Relaxed structures: Pmc21 ScAlN2(010) [wurtzite (10-10)] on I4/m Ba2CaWO6(112)

3 cells of ScAlN2(010) on 1 of Ba2CaWO6(112), with [10-1] along [11-1]; the film is strained by +3.0% and −1.9% in the plane and −0.4% along its normal. The learned potential PET-MAD placed the film on the substrate, for up to three pairs of terminations. DFT then relaxed up to 6 Å on each side of the interface, with the rest of the substrate held and the rest of the film rigid, and the same atoms of each slab alone.

The interface (24 Al, 14 Ba, 7 Ca, 48 N, 42 O, 24 Sc and 7 W atoms), relaxed in r2SCAN+rVV10:
166
Lattice="5.9258 0 0 0 8.3789 0 0 0 57.6" pbc="T T F"
O 4.606 4.196 7.317
O 2.257 8.37 7.268
Ca 0.295 8.373 8.197
Ba 3.056 2.011 8.295
Ba 3.057 6.352 8.302
O 0.136 2.302 8.449
O 0.151 6.066 8.468
W 5.855 4.183 8.617
O 1.758 4.173 9.229
O 4.311 8.374 9.924
O 1.525 0.033 10.088
O 4.895 4.179 10.136
Ca 2.935 4.186 11.315
O 2.953 6.454 11.309
W 2.965 8.373 11.3
O 3.018 1.917 11.364
Ba 5.922 1.959 11.432
Ba 0.003 6.404 11.433
O 1.609 0 12.706
O 4.326 8.325 12.706
O 1.363 4.189 12.952
O 4.572 4.244 12.952
Ca 0.004 0 14.311
Ba 2.967 2.095 14.311
O 5.892 2.269 14.272
W 0.004 4.189 14.311
O 0.042 6.11 14.349
Ba 2.967 6.284 14.311
O 1.362 4.135 15.669
O 4.571 4.189 15.669
O 4.325 0 15.915
O 1.608 0.054 15.915
O 2.928 6.458 17.235
W 2.966 0 17.273
O 3.004 1.921 17.312
Ba 0.003 2.095 17.273
Ca 2.966 4.189 17.273
Ba 0.003 6.284 17.273
O 1.607 0 18.632
O 4.324 8.325 18.632
O 1.361 4.189 18.878
O 4.57 4.244 18.878
Ca 0.002 0 20.236
Ba 2.965 2.095 20.236
O 5.89 2.269 20.198
W 0.002 4.189 20.236
Ba 2.965 6.284 20.236
O 0.04 6.11 20.275
O 1.36 4.135 21.595
O 4.569 4.189 21.595
O 4.323 0 21.841
O 1.606 0.054 21.841
Ba 0.019 1.938 23.09
Ba 0.002 6.41 23.086
O 2.918 6.434 23.059
Ca 2.978 4.188 23.191
O 2.956 1.899 23.29
W 2.985 8.312 23.275
O 4.438 8.277 24.45
O 1.151 4.422 24.604
O 1.651 8.278 24.651
O 4.286 4.292 25.101
O 5.755 2.268 25.812
Ba 3.033 2.011 26.019
W 0.029 4.124 25.97
Ca 5.899 0.075 26.592
Ba 2.915 6.154 26.559
O 5.713 5.864 26.71
O 3.795 0.009 27.179
O 1.235 3.813 27.346
Sc 0.164 5.481 28.945
N 5.918 1.159 28.997
N 3.822 3.926 28.952
Sc 1.973 2.771 29.109
N 1.872 6.707 29.055
Sc 4.102 8.365 29.144
Al 5.09 2.771 29.892
Al 3.183 5.535 29.93
Al 1.212 8.332 29.928
N 4.749 6.597 30.022
N 2.71 1.105 30.084
N 0.696 3.886 30.132
N 4.697 2.454 31.717
N 2.748 5.242 31.735
N 0.763 8.037 31.733
Al 5.163 6.933 31.829
Al 3.157 1.38 31.865
Al 1.19 4.179 31.887
N 3.878 8.142 32.73
Sc 0.104 1.299 32.778
N 1.884 2.566 32.758
Sc 4.075 4.091 32.79
N 5.846 5.359 32.762
Sc 2.101 6.891 32.786
N 5.847 1.167 34.92
Sc 2.092 2.699 34.874
N 3.871 3.96 34.92
Sc 0.117 5.492 34.874
N 1.896 6.753 34.92
Sc 4.067 8.285 34.874
Al 5.143 2.758 35.826
Al 3.168 5.551 35.826
Al 1.193 8.344 35.826
N 2.731 1.055 35.933
N 0.755 3.848 35.933
N 4.706 6.641 35.933
N 4.707 2.454 37.614
N 2.731 5.247 37.614
N 0.756 8.04 37.614
Al 3.169 1.362 37.721
Al 1.193 4.155 37.721
Al 5.144 6.948 37.721
N 1.898 2.566 38.629
N 5.849 5.359 38.629
N 3.873 8.152 38.629
Sc 0.115 1.302 38.674
Sc 4.065 4.095 38.674
Sc 2.09 6.888 38.674
N 5.847 1.167 40.812
Sc 2.092 2.699 40.765
N 3.871 3.96 40.812
Sc 0.117 5.492 40.765
N 1.896 6.753 40.812
Sc 4.067 8.285 40.765
Al 5.143 2.758 41.717
Al 3.168 5.551 41.717
Al 1.193 8.344 41.717
N 2.731 1.055 41.824
N 0.755 3.848 41.824
N 4.706 6.641 41.824
N 4.707 2.454 43.505
N 2.731 5.247 43.505
N 0.756 8.04 43.505
Al 3.169 1.362 43.612
Al 1.193 4.155 43.612
Al 5.144 6.948 43.612
N 1.898 2.566 44.52
N 5.849 5.359 44.52
N 3.873 8.152 44.52
Sc 0.115 1.302 44.565
Sc 4.065 4.095 44.565
Sc 2.09 6.888 44.565
N 5.846 1.17 46.695
Sc 2.087 2.701 46.65
N 3.871 3.963 46.695
Sc 0.112 5.494 46.65
N 1.895 6.756 46.695
Sc 4.062 8.287 46.65
Al 5.145 2.768 47.574
Al 3.17 5.561 47.574
Al 1.194 8.354 47.574
N 2.73 1.06 47.683
N 0.755 3.853 47.683
N 4.705 6.646 47.683
N 4.702 2.454 49.375
N 2.726 5.247 49.375
N 0.751 8.04 49.375
Al 3.134 1.343 49.51
Al 1.158 4.136 49.51
Al 5.109 6.929 49.51
Sc 0.149 1.33 50.343
N 1.836 2.52 50.326
Sc 4.1 4.123 50.343
N 5.786 5.313 50.326
Sc 2.124 6.916 50.343
N 3.811 8.106 50.326

The strained slab of Pmc21 ScAlN2(010) [wurtzite (10-10)] alone (24 Al, 48 N and 24 Sc atoms), relaxed in r2SCAN+rVV10:
96
Lattice="5.9258 0 0 0 8.3789 0 0 0 34.56" pbc="T T F"
Sc 2.153 2.691 6.635
Sc 0.18 5.485 6.633
Sc 4.131 8.278 6.634
N 5.814 1.089 6.675
N 3.837 3.881 6.675
N 1.863 6.675 6.675
Al 5.143 2.711 7.486
Al 3.169 5.503 7.486
Al 1.194 8.296 7.486
N 2.764 1.027 7.616
N 0.788 3.821 7.616
N 4.739 6.613 7.615
N 4.742 2.427 9.312
N 2.767 5.22 9.311
N 0.792 8.013 9.312
Al 3.208 1.342 9.422
Al 1.232 4.135 9.421
Al 5.183 6.928 9.421
N 1.927 2.531 10.304
N 5.878 5.324 10.304
N 3.903 8.117 10.304
Sc 0.149 1.275 10.35
Sc 4.1 4.068 10.35
Sc 2.125 6.861 10.35
Sc 2.125 2.671 12.436
Sc 0.15 5.464 12.436
Sc 4.1 8.257 12.436
N 5.88 1.138 12.482
N 3.904 3.931 12.482
N 1.929 6.724 12.482
Al 5.176 2.73 13.388
Al 3.201 5.523 13.388
Al 1.226 8.316 13.388
N 2.764 1.027 13.495
N 0.788 3.82 13.495
N 4.739 6.613 13.495
N 4.74 2.426 15.176
N 2.764 5.219 15.176
N 0.789 8.012 15.176
Al 3.202 1.334 15.283
Al 1.226 4.127 15.283
Al 5.177 6.92 15.283
Sc 0.148 1.274 16.236
N 1.931 2.537 16.19
Sc 4.098 4.067 16.236
N 5.882 5.33 16.19
Sc 2.123 6.859 16.236
N 3.906 8.123 16.19
Sc 2.125 2.671 18.327
Sc 0.15 5.464 18.327
Sc 4.1 8.257 18.327
N 5.88 1.138 18.373
N 3.904 3.931 18.373
N 1.929 6.724 18.373
Al 5.176 2.73 19.279
Al 3.201 5.523 19.279
Al 1.226 8.316 19.279
N 2.764 1.027 19.386
N 0.788 3.82 19.386
N 4.739 6.613 19.386
N 4.74 2.426 21.067
N 2.764 5.219 21.067
N 0.789 8.012 21.067
Al 3.202 1.334 21.174
Al 1.226 4.127 21.174
Al 5.177 6.92 21.174
Sc 0.148 1.274 22.127
N 1.931 2.537 22.081
Sc 4.098 4.067 22.127
N 5.882 5.33 22.081
Sc 2.123 6.859 22.127
N 3.906 8.123 22.081
Sc 2.12 2.673 24.212
Sc 0.144 5.466 24.212
Sc 4.095 8.259 24.212
N 5.879 1.141 24.257
N 3.904 3.934 24.257
N 1.928 6.727 24.257
Al 5.178 2.739 25.136
Al 3.203 5.532 25.136
Al 1.227 8.325 25.136
N 2.763 1.032 25.245
N 0.788 3.825 25.245
N 4.738 6.618 25.245
N 4.735 2.425 26.937
N 2.759 5.218 26.937
N 0.784 8.011 26.937
Al 3.167 1.314 27.072
Al 1.191 4.107 27.072
Al 5.142 6.9 27.072
Sc 0.182 1.301 27.905
N 1.869 2.491 27.888
Sc 4.133 4.094 27.905
N 5.819 5.284 27.888
Sc 2.158 6.887 27.905
N 3.844 8.077 27.888

The interface (24 Al, 14 Ba, 7 Ca, 48 N, 42 O, 24 Sc and 7 W atoms), relaxed in r2SCAN+rVV10:
166
Lattice="5.9258 0 0 0 8.3789 0 0 0 57.6" pbc="T T F"
O 1.465 4.168 7.222
O 4.47 4.214 7.222
W 0.003 4.184 8.284
O 5.894 2.238 8.475
O 0.042 6.133 8.49
Ba 2.973 2.39 8.571
Ba 2.961 5.981 8.569
Ca 0.005 8.377 8.554
O 1.362 4.155 9.859
O 4.578 4.201 9.857
O 1.643 0.049 9.962
O 4.29 8.356 9.962
Ba 0.008 2.188 11.342
Ba 0.006 6.189 11.345
O 3.009 1.911 11.413
Ca 2.969 4.187 11.433
O 2.92 6.461 11.359
W 2.968 8.374 11.393
O 1.609 0 12.739
O 4.326 8.325 12.739
O 1.363 4.189 12.985
O 4.572 4.244 12.985
Ca 0.004 0 14.344
Ba 2.967 2.095 14.344
O 5.892 2.269 14.305
W 0.004 4.189 14.344
Ba 2.967 6.284 14.344
O 0.042 6.11 14.382
O 1.362 4.135 15.702
O 4.571 4.189 15.702
O 4.325 0 15.948
O 1.608 0.054 15.948
W 2.966 0 17.306
O 3.004 1.921 17.345
Ba 0.003 2.095 17.306
Ca 2.966 4.189 17.306
Ba 0.003 6.284 17.306
O 2.928 6.458 17.268
O 1.607 0 18.665
O 4.324 8.325 18.665
O 1.361 4.189 18.911
O 4.57 4.244 18.911
O 5.89 2.269 20.231
Ca 0.002 0 20.269
Ba 2.965 2.095 20.269
W 0.002 4.189 20.269
O 0.04 6.11 20.308
Ba 2.965 6.284 20.269
O 1.36 4.135 21.628
O 4.569 4.189 21.628
O 4.323 0 21.874
O 1.606 0.054 21.874
Ca 2.97 4.194 23.139
O 3.069 1.921 23.227
Ba 0.007 2.072 23.199
Ba 5.916 6.332 23.195
O 2.862 6.476 23.187
W 2.959 0.023 23.262
O 1.647 0.118 24.675
O 4.603 4.263 24.655
O 4.302 8.247 24.659
O 1.512 4.095 24.816
O 5.669 2.252 25.853
O 0.32 6.115 25.887
W 0.016 4.185 26.025
Ba 2.903 6.148 25.99
Ba 3.099 2.343 26.126
Ca 5.894 0.005 26.335
O 4.618 4.675 27.258
O 1.099 3.694 27.476
N 5.288 0.43 28.917
Sc 5.798 4.878 29.006
Sc 1.533 2.189 29.1
N 1.635 6.205 29.11
N 3.279 3.172 29.212
Sc 3.512 7.559 29.323
Al 0.697 7.709 29.942
Al 4.594 2.091 29.961
Al 2.825 4.84 29.978
N 2.188 0.478 30.116
N 4.381 5.925 30.126
N 0.21 3.211 30.171
N 4.243 1.766 31.789
N 2.29 4.602 31.782
N 0.309 7.401 31.769
Al 2.676 0.737 31.907
Al 0.741 3.522 31.92
Al 4.73 6.273 31.921
Sc 5.579 0.644 32.841
N 1.429 1.921 32.811
Sc 3.614 3.43 32.833
N 5.398 4.695 32.822
Sc 1.647 6.242 32.829
N 3.418 7.486 32.769
Sc 1.637 2.045 34.926
Sc 5.588 4.838 34.926
Sc 3.613 7.631 34.926
N 5.392 0.512 34.972
N 3.417 3.306 34.972
N 1.442 6.098 34.972
Al 4.689 2.104 35.878
Al 2.714 4.897 35.878
Al 0.738 7.69 35.878
N 2.276 0.401 35.984
N 0.301 3.194 35.984
N 4.252 5.987 35.984
N 4.252 1.8 37.665
N 2.277 4.593 37.665
N 0.302 7.386 37.665
Al 2.714 0.708 37.772
Al 0.739 3.501 37.772
Al 4.689 6.294 37.772
Sc 5.586 0.648 38.725
N 1.444 1.912 38.68
Sc 3.611 3.441 38.725
N 5.394 4.705 38.68
Sc 1.636 6.234 38.725
N 3.419 7.498 38.68
Sc 1.637 2.045 40.816
Sc 5.588 4.838 40.816
Sc 3.613 7.631 40.816
N 5.392 0.512 40.863
N 3.417 3.306 40.863
N 1.442 6.098 40.863
Al 4.689 2.104 41.769
Al 2.714 4.897 41.769
Al 0.738 7.69 41.769
N 2.276 0.401 41.876
N 0.301 3.194 41.876
N 4.252 5.987 41.876
N 4.252 1.8 43.556
N 2.277 4.593 43.556
N 0.302 7.386 43.556
Al 2.714 0.708 43.663
Al 0.739 3.501 43.663
Al 4.689 6.294 43.663
Sc 5.586 0.648 44.616
N 1.444 1.912 44.571
Sc 3.611 3.441 44.616
N 5.394 4.705 44.571
Sc 1.636 6.234 44.616
N 3.419 7.498 44.571
N 5.391 0.516 46.746
Sc 1.632 2.047 46.701
N 3.416 3.309 46.746
Sc 5.583 4.84 46.701
N 1.441 6.102 46.746
Sc 3.608 7.633 46.701
Al 4.691 2.114 47.625
Al 2.715 4.907 47.625
Al 0.74 7.7 47.625
N 2.276 0.406 47.734
N 0.3 3.199 47.734
N 4.251 5.992 47.734
N 4.247 1.8 49.427
N 2.272 4.593 49.427
N 0.297 7.386 49.427
Al 2.679 0.689 49.561
Al 0.704 3.482 49.561
Al 4.654 6.275 49.561
Sc 5.621 0.676 50.395
N 1.381 1.866 50.377
Sc 3.645 3.469 50.395
N 5.332 4.659 50.377
Sc 1.67 6.262 50.395
N 3.357 7.452 50.377
